Relaxed surfaces of AgGeCuZnTe4 (I-4)

Miller indices refer to the conventional cell with roughly a = 6.1 Å, c = 12.1 Å. A slab's termination, or an adsorbate's site, needn't be the most stable one. Unless it was free, the lattice is the bulk crystal's, which may come from another functional.

A (101) slab (3 Ag, 3 Cu, 3 Ge, 12 Te and 3 Zn atoms), relaxed in r2SCAN+rVV10 with the first 10 atoms held:
24
Lattice="6.1717 0 0 -3.0859 6.6964 0 0 0 30.1637" pbc="T T F"
Te 1.449 5.965 12.009
Ag 3.086 3.852 12.677
Te 1.519 1.707 13.408
Cu 0 6.49 14.047
Te -1.449 4.521 14.79
Ge 0 2.43 15.416
Te 4.653 0.372 15.98
Zn 3.086 5.068 16.785
Te 1.449 3.121 17.486
Ag 3.086 1.008 18.155
Te 1.008 4.377 7.65
Ag 3.064 5.893 8.144
Cu 2.746 3.131 8.949
Te 1.739 0.746 9.292
Ge 0.026 5.275 9.923
Te 4.662 3.228 10.524
Zn 0.029 1.18 11.309
Te -1.587 5.552 18.855
Cu 0.083 3.743 19.579
Te 4.817 1.697 20.168
Ge 3.088 6.244 20.912
Zn 2.681 2.043 21.569
Te 1.47 4.33 21.62
Te 1.499 0.182 22.863

A (100) slab (4 Ag, 4 Cu, 4 Ge, 16 Te and 4 Zn atoms), relaxed in r2SCAN+rVV10:
32
Lattice="6.1717 0 0 0 11.8861 0 0 0 26.9319" pbc="T T F"
Te 1.028 9.619 6.985
Te 5.054 7.838 7.388
Ge 0.531 5.898 8.509
Zn 2.924 8.901 8.825
Ag 0.554 11.261 9.024
Cu 3.227 3.088 9.807
Te 4.922 4.738 10.244
Te 1.49 1.514 10.411
Te 1.495 7.468 10.44
Te 4.467 10.452 10.386
Cu 6.111 9.027 11.744
Zn 6.117 3.122 11.913
Ge 3.065 0.088 11.994
Ag 3.16 5.966 12.017
Te 1.515 10.337 13.331
Te 4.494 1.729 13.455
Te 4.764 7.672 13.477
Te 1.571 4.394 13.601
Ag 6.098 0.023 14.915
Ge 0.021 6.031 14.938
Zn 3.14 9.065 15.019
Cu 3.147 3.084 15.188
Te 1.591 1.525 16.491
Te 4.791 4.509 16.546
Te 1.596 7.457 16.52
Te 4.336 10.681 16.688
Cu 6.031 9.031 17.125
Ag 2.532 5.318 17.908
Zn 0.162 2.957 18.107
Ge 2.555 11.841 18.423
Te 4.203 1.895 19.544
Te 2.058 3.676 19.947

A (101) slab (6 Ag, 6 Cu, 6 Ge, 24 Te and 6 Zn atoms), relaxed in r2SCAN+rVV10 with the first 22 atoms held:
48
Lattice="7.3733 0 0 -2.2073 11.2104 0 0 0 30.8321" pbc="T T F"
Te 0.021 1.793 12.009
Te 2.604 7.398 12.009
Ag 4.79 1.19 12.677
Ag 0 6.795 12.677
Te 3.498 3.511 13.408
Te -1.293 9.116 13.408
Cu 1.104 2.889 14.047
Cu 3.687 8.494 14.047
Te -0.078 5.029 14.79
Te 2.505 10.634 14.79
Ge 4.79 4.588 15.416
Ge 0 10.193 15.416
Te 0.974 1.224 15.98
Te 3.557 6.829 15.98
Zn 5.894 0.682 16.785
Zn 1.104 6.287 16.785
Te 4.811 2.983 17.486
Te 0.021 8.588 17.486
Ag 2.207 2.381 18.155
Ag 4.79 7.986 18.155
Te 0.915 4.701 18.886
Te 3.498 10.306 18.886
Te 6.033 2.811 7.8
Te 1.498 7.92 7.818
Ag 6.761 0.356 8.184
Cu 4.029 2.028 9.141
Cu -0.539 7.412 9.107
Te 2.434 3.977 9.154
Te 5.134 9.302 9.329
Ge 0.014 3.431 9.933
Ge 2.561 8.917 9.864
Te 3.572 -0.001 10.514
Te 6.08 5.593 10.616
Zn 3.561 5.078 11.225
Zn -1.109 10.716 11.261
Cu 5.935 3.986 19.576
Cu 1.175 9.546 19.57
Te 2.185 0.529 20.189
Te 4.612 6.146 20.222
Ge 7.013 0.325 20.828
Ge 2.129 5.641 20.958
Te 0.779 7.852 21.468
Zn 3.353 2.3 21.628
Te 5.923 2.53 21.679
Zn 5.528 7.933 21.751
Ag 2.617 9.294 22.582
Te 2.15 4.111 22.986
Te 5.045 10.083 23.06

A (110) slab (3 Ag, 3 Cu, 3 Ge, 12 Te and 3 Zn atoms), relaxed in r2SCAN+rVV10 with the first 8 atoms held:
24
Lattice="7.3733 0 0 -2.2073 7.0351 0 0 0 25.4434" pbc="T T F"
Ag 0 0 11.614
Ge 2.583 3.518 11.614
Te 2.562 6.137 11.564
Te 0.078 2.754 11.664
Te 3.876 2.63 13.712
Zn 3.687 0 13.796
Cu -1.104 3.518 13.796
Te -0.974 6.067 13.879
Te -0.161 2.669 7.098
Te 2.476 6.449 7.129
Ge 7.117 0.108 7.404
Ag 2.175 3.867 7.851
Te -0.977 6.161 9.305
Zn -1.093 3.5 9.418
Cu 1.437 6.966 9.424
Te 3.817 2.515 9.531
Te 0.113 2.65 15.858
Ge 7.332 0.038 15.97
Te 2.664 6.151 15.974
Ag 2.861 3.291 16.284
Cu 3.392 0.461 17.493
Zn 5.795 3.671 17.572
Te -0.991 6.233 18.056
Te 3.851 2.576 18.719

A (112) slab (3 Ag, 3 Cu, 3 Ge, 12 Te and 3 Zn atoms), relaxed in r2SCAN+rVV10 with the first 8 atoms held:
24
Lattice="7.3733 0 0 0 8.7281 0 0 0 22.4028" pbc="T T F"
Te 0.974 6.463 10.718
Te 4.811 0.05 10.787
Te 0.915 2.265 10.798
Te 4.712 4.314 10.921
Ag 2.207 0 11.685
Cu 5.894 2.182 11.685
Ge 2.207 4.364 11.685
Zn 5.894 6.546 11.685
Te 3.581 2.076 7.174
Te 0.056 4.442 7.19
Te 3.5 6.632 7.197
Te 7.278 8.686 7.324
Zn 1.097 2.24 8.119
Ag 4.864 4.378 8.119
Cu 1.113 6.552 8.14
Ge 4.773 8.696 8.161
Te 5.759 1.909 14.244
Te 5.736 6.657 14.32
Te 2.198 4.365 14.351
Te 1.859 8.618 14.501
Zn 3.245 2.007 14.553
Ag 6.889 4.278 14.636
Cu 3.285 6.608 14.584
Ge 6.814 8.664 15.746

A (103) slab (4 Ag, 4 Cu, 4 Ge, 16 Te and 4 Zn atoms), relaxed in r2SCAN+rVV10 with the first 12 atoms held:
32
Lattice="6.1717 0 0 -3.0859 11.001 0 0 0 27.2385" pbc="T T F"
Te 1.519 3.583 11.269
Ag 3.086 5.807 11.703
Te 1.449 7.972 12.175
Zn 3.086 10.01 12.537
Te 4.653 1.145 12.834
Ge 0 3.211 13.37
Te -1.449 5.336 13.868
Cu 0 7.413 14.204
Te -1.567 9.391 14.603
Ag 3.086 0.614 15.037
Te 1.449 2.779 15.51
Zn 3.086 4.816 15.871
Te 2.106 4.18 7.443
Te 1.342 8.651 7.843
Cu 2.584 6.479 8.253
Te 4.229 2.455 8.568
Ag 2.466 10.826 9.028
Zn 0.042 4.115 9.129
Te -1.439 6.294 9.552
Ge -0.018 8.412 10.007
Te -1.419 10.616 10.541
Cu 3.242 1.697 10.769
Te 1.538 6.933 16.193
Ge 3.071 9 16.705
Te 4.802 0.225 17.161
Cu 0.162 2.281 17.697
Ag -0.484 6.387 17.961
Te 4.327 4.003 18.05
Zn -0.369 10.816 18.614
Ge 1.736 4.01 18.895
Te -1.743 8.629 18.898
Te 1.381 1.621 19.892

A (213) slab (5 Ag, 5 Cu, 5 Ge, 20 Te and 5 Zn atoms), relaxed in r2SCAN+rVV10 with the first 14 atoms held:
40
Lattice="7.3733 0 0 2.583 13.5565 0 0 0 25.4266" pbc="T T F"
Ge 4.79 7.516 10.866
Te 7.394 12.012 11.144
Zn 8.477 9.624 11.432
Te 0.915 0.593 11.729
Ag 4.79 11.731 11.999
Te 4.712 2.539 12.38
Cu 5.894 0.282 12.565
Te 0.974 4.667 12.741
Ge 2.207 2.389 13.131
Te 4.811 6.885 13.408
Zn 5.894 4.496 13.697
Te 8.288 9.022 13.994
Ag 2.207 6.604 14.263
Te 4.712 10.968 14.645
Te 6.194 11.527 6.919
Te 2.647 13.036 7.813
Te 3.735 1.64 8.325
Ag 6.503 9.386 8.386
Cu 4.238 11.178 8.478
Te 7.536 3.726 8.579
Ge 7.54 12.934 8.664
Zn 1.212 1.455 9.197
Te 3.557 5.831 9.329
Ag 5.091 3.575 9.78
Te 7.331 7.592 10.133
Cu 1.24 5.263 10.252
Te 3.55 9.82 10.458
Cu 5.916 8.666 14.901
Te 8.434 13.124 15.028
Zn 5.904 13.068 15.385
Ge 2.191 10.791 15.466
Te 2.281 1.833 15.747
Ag 6.979 1.755 16.091
Te 5.797 4.13 16.298
Cu 3.341 3.977 16.503
Te 1.978 5.961 17.001
Te 5.921 8.22 17.41
Zn 3.371 8.065 17.502
Te 2.089 10.265 17.929
Ge 6.86 5.828 18.134

A (123) slab (5 Ag, 5 Cu, 5 Ge, 20 Te and 5 Zn atoms), relaxed in r2SCAN+rVV10 with the first 15 atoms held:
40
Lattice="7.3733 0 0 -2.583 13.5565 0 0 0 25.5041" pbc="T T F"
Te -0.298 6.286 10.756
Ag 2.207 1.825 11.163
Te 3.441 4.264 11.51
Cu 3.311 13.275 11.729
Te 6.977 2.01 12.044
Ge -0.376 11.167 12.296
Te 0.917 13.424 12.608
Zn 3.311 9.06 12.862
Te 4.492 11.414 13.021
Ag -0.376 6.953 13.428
Te 0.858 9.392 13.775
Cu 3.311 4.845 13.994
Te 4.394 7.138 14.309
Ge -0.376 2.738 14.56
Te 0.917 4.995 14.873
Ge 4.863 1.042 7.243
Te 2.469 5.374 7.508
Cu 1.034 3.402 7.878
Te 5.892 3.421 7.952
Te 2.347 1.315 8.391
Zn -1.548 12.788 8.949
Te 3.302 12.978 9.184
Ag 2.211 10.552 9.39
Te -0.476 10.533 9.7
Ge 2.213 5.988 9.956
Cu -1.524 8.287 10.026
Te 3.394 8.327 10.319
Zn 5.87 3.898 10.51
Te 4.417 2.79 15.119
Zn 3.165 0.307 15.21
Ag 4.173 12.201 15.705
Te 0.78 1.034 16.111
Cu 0.742 10.163 16.237
Ge 4.442 8.197 16.731
Zn 0.442 6.476 16.937
Te 1.734 12.394 16.933
Ag 4.748 4.499 17.049
Te -1.647 10.399 17.131
Te 1.988 8.403 17.669
Te 5.661 6.538 18.389

A (114) slab (5 Ag, 5 Cu, 5 Ge, 20 Te and 5 Zn atoms), relaxed in r2SCAN+rVV10 with the first 16 atoms held:
40
Lattice="8.7281 0 0 4.3641 10.5593 0 0 0 25.4529" pbc="T T F"
Te 2.099 2.422 10.845
Te 6.63 2.504 10.789
Cu 6.546 10.428 10.884
Zn 10.91 10.428 10.884
Ag 4.364 3.345 12.112
Ge 8.728 3.345 12.112
Te 4.314 6.099 12.133
Te 8.778 5.962 12.227
Te 6.63 9.456 13.245
Zn 6.546 6.821 13.34
Cu 10.91 6.821 13.34
Te 10.827 9.374 13.301
Te 8.678 2.492 14.589
Ag 4.364 10.297 14.569
Ge 8.728 10.297 14.569
Te 4.414 2.354 14.683
Te 8.7 3.212 6.852
Te 4.279 2.845 7.197
Ge 5.443 0.599 7.55
Ag 8.007 0.874 7.964
Cu 6.562 3.377 8.328
Te 6.508 5.96 8.312
Te 11.016 6.187 8.289
Zn 1.981 3.546 8.449
Ge 4.415 6.837 9.597
Ag 8.724 6.99 9.62
Te 8.685 9.81 9.61
Te 4.436 9.52 9.769
Te 11.105 5.817 15.689
Te 6.433 5.738 15.751
Zn 2.15 3.189 15.86
Cu 6.565 3.152 15.864
Ag 8.758 6.907 16.468
Te 4.514 9.085 17.091
Te 8.742 9.577 17.117
Ge 4.383 6.386 17.391
Zn 11.176 10.552 17.477
Cu 2.098 0.055 17.55
Te 7.322 2.388 18.202
Te 1.455 2.329 18.261

A (102) slab (5 Ag, 5 Cu, 5 Ge, 20 Te and 5 Zn atoms), relaxed in r2SCAN+rVV10 with the first 8 atoms held:
40
Lattice="6.1717 0 0 0 17.1359 0 0 0 23.1608" pbc="T T F"
Te 1.567 3.891 11.481
Zn 3.086 1.738 11.605
Ge 3.086 6.022 11.605
Cu 3.086 10.306 11.605
Te 1.519 12.324 11.612
Ag 3.086 14.59 11.605
Te 1.449 16.805 11.647
Te 1.637 8.203 11.68
Te 1.092 4.258 6.935
Te 1.643 8.294 7.051
Te 1.488 12.567 7.283
Te 1.332 16.764 7.273
Zn 2.621 5.975 7.914
Ge 2.734 10.412 7.864
Ag 2.389 2.101 7.961
Cu 2.573 14.709 7.98
Cu 0.233 3.82 9.286
Ag 0.085 8.103 9.389
Te 4.644 14.666 9.358
Ge 6.139 16.833 9.426
Te 4.7 1.878 9.5
Te 4.661 5.844 9.485
Zn 6.164 12.571 9.488
Te 4.622 10.382 9.564
Te 4.649 10.177 13.635
Ge 6.113 12.323 13.736
Te 4.795 14.614 13.746
Te 4.637 1.627 13.757
Te 4.53 6.063 13.793
Cu 0.061 16.742 13.797
Ag 0.166 3.938 13.868
Zn 0.162 8.079 13.917
Zn 2.661 14.485 15.138
Cu 2.514 5.906 15.311
Ge 2.646 1.693 15.374
Ag 2.544 9.983 15.361
Te 1.335 12.425 15.919
Te 1.451 16.643 15.973
Te 1.198 7.82 16.227
Te 1.605 3.791 16.263

A (211) slab (4 Ag, 4 Cu, 4 Ge, 16 Te and 4 Zn atoms), relaxed in r2SCAN+rVV10 with the first 12 atoms held:
32
Lattice="7.3733 0 0 -0.3757 11.4194 0 0 0 24.7747" pbc="T T F"
Cu 5.894 5.667 10.561
Te 3.5 6.455 10.977
Ag 4.79 1.583 11.233
Te 2.186 2.394 11.622
Zn 3.311 8.918 11.905
Te 0.858 9.844 12.198
Ge 2.207 4.833 12.577
Te 7.075 5.558 12.823
Cu 1.104 0.749 13.249
Te 6.083 1.537 13.665
Ag 6.998 8.084 13.921
Te 4.394 8.895 14.311
Te 2.294 3.789 7.436
Ge 4.206 2.163 8.044
Te 0.698 11.31 8.129
Cu 3.502 0.007 8.598
Te 6.769 7.278 8.744
Ag 1.734 5.979 8.969
Zn 0.994 2.308 9.205
Te 5.995 3.391 9.456
Ge -0.269 9.581 9.828
Te 4.628 10.404 10.266
Zn 6.086 3.992 14.678
Te 3.489 4.736 14.856
Cu 2.922 7.147 15.26
Ge 4.275 11.365 15.266
Te 2.084 0.455 15.628
Ag 1.47 3.16 15.978
Zn -0.106 9.84 16.121
Te 0.857 7.411 16.556
Te 6.965 4.855 17.009
Te 5.559 11.187 17.463
